Relaxed structures: P21/c TaON(100) on Pcca BiGaO3(100)

2 cells of TaON(100) on 1 of BiGaO3(100), with [001] along [010]; the film is strained by −0.6% and −1.8% in the plane and +1.1% along its normal. The learned potential PET-MAD placed the film on the substrate, for up to three pairs of terminations. DFT then relaxed up to 6 Å on each side of the interface, with the rest of the substrate held and the rest of the film rigid, and the same atoms of each slab alone.

The interface (14 Bi, 14 Ga, 32 N, 74 O and 32 Ta atoms), relaxed in r2SCAN+rVV10:
166
Lattice="5.1431 0 0 0 9.8779 0 0 0 51.2" pbc="T T F"
O 3.679 4.163 6.608
O 3.116 6.975 6.715
O 1.654 9.649 6.73
Bi 4.786 5.827 7.06
Bi 0.261 1.045 7.493
Ga 2.668 8.46 7.632
Ga 2.75 3.908 8.135
O 4.213 9.347 8.243
O 0.973 4.083 8.311
O 3.402 2.423 9.006
O 3.691 5.306 9.214
O 1.954 7.8 9.238
O 1.083 0.722 9.488
Bi 0.038 8.764 10.226
Ga 2.596 1.407 10.321
Bi 0.042 3.749 10.287
Ga 2.566 6.405 10.293
O 1.085 5.54 10.977
O 3.913 0.478 11.169
O 1.838 2.521 11.618
O 3.322 7.296 11.739
O 3.956 4.435 12.143
O 1.187 9.374 12.143
Bi 0 1.125 12.984
Ga 2.572 3.549 12.984
Bi 0 6.064 12.984
Ga 2.572 8.488 12.984
O 1.187 4.435 13.825
O 3.956 9.374 13.825
O 3.289 2.47 14.338
O 1.854 7.408 14.338
O 1.187 0.504 14.85
O 3.956 5.443 14.85
Ga 2.572 1.39 15.691
Bi 0 3.814 15.691
Ga 2.572 6.329 15.691
Bi 0 8.753 15.691
O 3.956 0.504 16.532
O 1.187 5.443 16.532
O 1.854 2.47 17.044
O 3.289 7.408 17.044
O 3.956 4.435 17.557
O 1.187 9.374 17.557
Bi 0 1.125 18.398
Ga 2.572 3.549 18.398
Bi 0 6.064 18.398
Ga 2.572 8.488 18.398
O 1.187 4.435 19.239
O 3.956 9.374 19.239
O 3.331 2.49 19.719
O 1.83 7.341 19.715
O 1.246 0.468 20.139
O 4.108 5.645 20.434
Ga 2.589 1.354 21.022
Bi 5.122 3.862 21.138
Ga 2.568 6.398 21.131
Bi 0.022 8.87 21.146
O 4.02 0.62 21.887
O 1.817 2.582 22.183
O 1.517 5.243 22.218
O 3.172 7.614 22.375
O 1.381 9.771 22.797
O 4.173 4.325 23.187
Ga 2.411 3.914 23.376
Bi 0.205 1.493 23.734
Ga 2.562 8.756 23.753
Bi 4.919 6.534 23.905
O 4.159 8.839 24.682
O 1.745 2.977 24.814
O 1.602 7.648 24.848
O 1.093 0.497 25.469
O 3.726 1.366 25.543
O 0.817 5.405 25.518
O 3.487 5.872 25.459
Ta 4.47 9.722 26.543
Ta 1.99 1.922 26.557
Ta 1.897 6.802 26.6
Ta 4.527 4.827 26.809
N 0.649 8.24 27.344
N 3.227 8.272 27.299
N 0.717 3.326 27.372
N 3.286 3.36 27.381
N 3.19 0.812 27.909
N 0.623 0.903 27.883
N 3.159 5.793 27.985
N 0.608 5.856 28.014
Ta 1.906 9.298 28.626
Ta 4.527 2.278 28.66
Ta 1.942 4.325 28.702
Ta 4.471 7.307 28.685
O 2.816 2.957 29.814
O 0.24 3.687 29.813
O 2.796 7.93 29.799
O 0.227 8.661 29.802
O 1.905 0.506 30.406
O 4.481 1.228 30.416
O 1.912 5.431 30.434
O 4.478 6.183 30.426
Ta 2.776 1.87 31.558
Ta 0.211 4.8 31.558
Ta 2.776 6.809 31.558
Ta 0.211 9.739 31.558
N 1.556 3.317 32.298
N 4.126 3.365 32.3
N 1.556 8.256 32.298
N 4.126 8.303 32.3
N 3.993 0.845 32.865
N 1.42 0.888 32.867
N 1.42 5.827 32.867
N 3.993 5.784 32.865
Ta 0.199 2.333 33.609
Ta 2.766 4.343 33.607
Ta 0.199 7.272 33.609
Ta 2.766 9.282 33.607
O 1.079 3.701 34.747
O 1.079 8.64 34.747
O 3.655 2.985 34.752
O 3.655 7.924 34.752
O 2.715 0.506 35.357
O 0.145 1.225 35.354
O 2.715 5.445 35.357
O 0.145 6.164 35.354
Ta 3.594 1.87 36.498
Ta 1.029 4.8 36.497
Ta 3.594 6.809 36.498
Ta 1.029 9.739 36.497
N 2.374 3.317 37.238
N 4.944 3.365 37.239
N 2.374 8.256 37.238
N 4.944 8.303 37.239
N 4.811 0.845 37.805
N 2.239 0.888 37.806
N 2.239 5.827 37.806
N 4.811 5.784 37.805
Ta 1.018 2.333 38.549
Ta 3.584 4.343 38.547
Ta 1.018 7.272 38.549
Ta 3.584 9.282 38.547
O 4.472 2.964 39.667
O 1.898 3.714 39.667
O 4.472 7.903 39.667
O 1.898 8.653 39.667
O 3.536 0.515 40.309
O 0.963 1.223 40.307
O 3.536 5.454 40.309
O 0.963 6.162 40.307
Ta 4.447 1.83 41.453
Ta 1.877 4.847 41.453
Ta 4.447 6.769 41.453
Ta 1.877 9.786 41.453
N 3.198 3.304 42.076
N 0.625 3.375 42.077
N 3.198 8.243 42.076
N 0.625 8.314 42.077
N 0.54 0.876 42.835
N 3.111 0.864 42.836
N 0.54 5.815 42.835
N 3.111 5.803 42.836
Ta 1.871 2.452 43.434
Ta 4.442 4.225 43.436
Ta 1.871 7.391 43.434
Ta 4.442 9.164 43.436
O 0.533 3.298 44.591
O 3.104 3.383 44.591
O 0.533 8.237 44.591
O 3.104 8.322 44.591

The strained slab of P21/c TaON(100) alone (32 N, 32 O and 32 Ta atoms), relaxed in r2SCAN+rVV10:
96
Lattice="5.1431 0 0 0 9.8779 0 0 0 33.6" pbc="T T F"
O 0.758 0.72 7.279
O 3.329 0.996 7.28
O 0.757 5.66 7.279
O 3.328 5.934 7.279
Ta 1.888 1.743 8.422
Ta 4.46 4.913 8.422
Ta 1.888 6.682 8.422
Ta 4.46 9.852 8.422
N 0.672 3.311 9.025
N 3.243 3.345 9.026
N 0.672 8.25 9.026
N 3.243 8.284 9.026
N 3.157 0.834 9.782
N 0.585 0.883 9.782
N 0.585 5.822 9.782
N 3.157 5.773 9.782
Ta 4.49 2.357 10.407
Ta 1.919 4.298 10.405
Ta 4.49 7.296 10.407
Ta 1.919 9.237 10.405
O 2.81 2.97 11.544
O 0.239 3.686 11.543
O 2.81 7.909 11.544
O 0.239 8.625 11.543
O 1.907 0.481 12.177
O 4.477 1.238 12.178
O 1.907 5.42 12.177
O 4.477 6.177 12.178
Ta 2.774 1.863 13.305
Ta 0.209 4.792 13.305
Ta 2.774 6.802 13.305
Ta 0.209 9.731 13.305
N 1.554 3.31 14.046
N 4.124 3.357 14.047
N 1.554 8.249 14.046
N 4.124 8.296 14.047
N 3.991 0.837 14.612
N 1.419 0.881 14.614
N 1.419 5.82 14.614
N 3.991 5.776 14.612
Ta 0.197 2.325 15.356
Ta 2.764 4.335 15.354
Ta 0.197 7.264 15.356
Ta 2.764 9.274 15.354
O 3.653 2.978 16.499
O 1.077 3.693 16.494
O 3.653 7.916 16.499
O 1.077 8.632 16.494
O 2.713 0.499 17.104
O 0.143 1.218 17.101
O 2.713 5.438 17.104
O 0.143 6.157 17.101
Ta 3.592 1.863 18.245
Ta 1.027 4.792 18.244
Ta 3.592 6.802 18.245
Ta 1.027 9.731 18.244
N 2.372 3.31 18.985
N 4.942 3.357 18.986
N 2.372 8.249 18.985
N 4.942 8.296 18.986
N 4.809 0.837 19.552
N 2.237 0.881 19.553
N 2.237 5.82 19.553
N 4.809 5.776 19.552
Ta 1.016 2.325 20.296
Ta 3.582 4.335 20.294
Ta 1.016 7.264 20.296
Ta 3.582 9.274 20.294
O 4.47 2.957 21.414
O 1.896 3.706 21.414
O 4.47 7.896 21.414
O 1.896 8.645 21.414
O 3.534 0.507 22.056
O 0.961 1.216 22.054
O 3.534 5.447 22.056
O 0.961 6.155 22.054
Ta 4.446 1.822 23.2
Ta 1.875 4.84 23.2
Ta 4.446 6.761 23.2
Ta 1.875 9.778 23.2
N 3.196 3.297 23.823
N 0.623 3.367 23.824
N 3.196 8.236 23.823
N 0.623 8.306 23.824
N 0.538 0.869 24.582
N 3.109 0.857 24.583
N 0.538 5.808 24.582
N 3.109 5.796 24.583
Ta 1.869 2.444 25.181
Ta 4.44 4.218 25.183
Ta 1.869 7.383 25.181
Ta 4.44 9.157 25.183
O 0.531 3.291 26.338
O 3.102 3.376 26.338
O 0.531 8.23 26.338
O 3.102 8.314 26.338
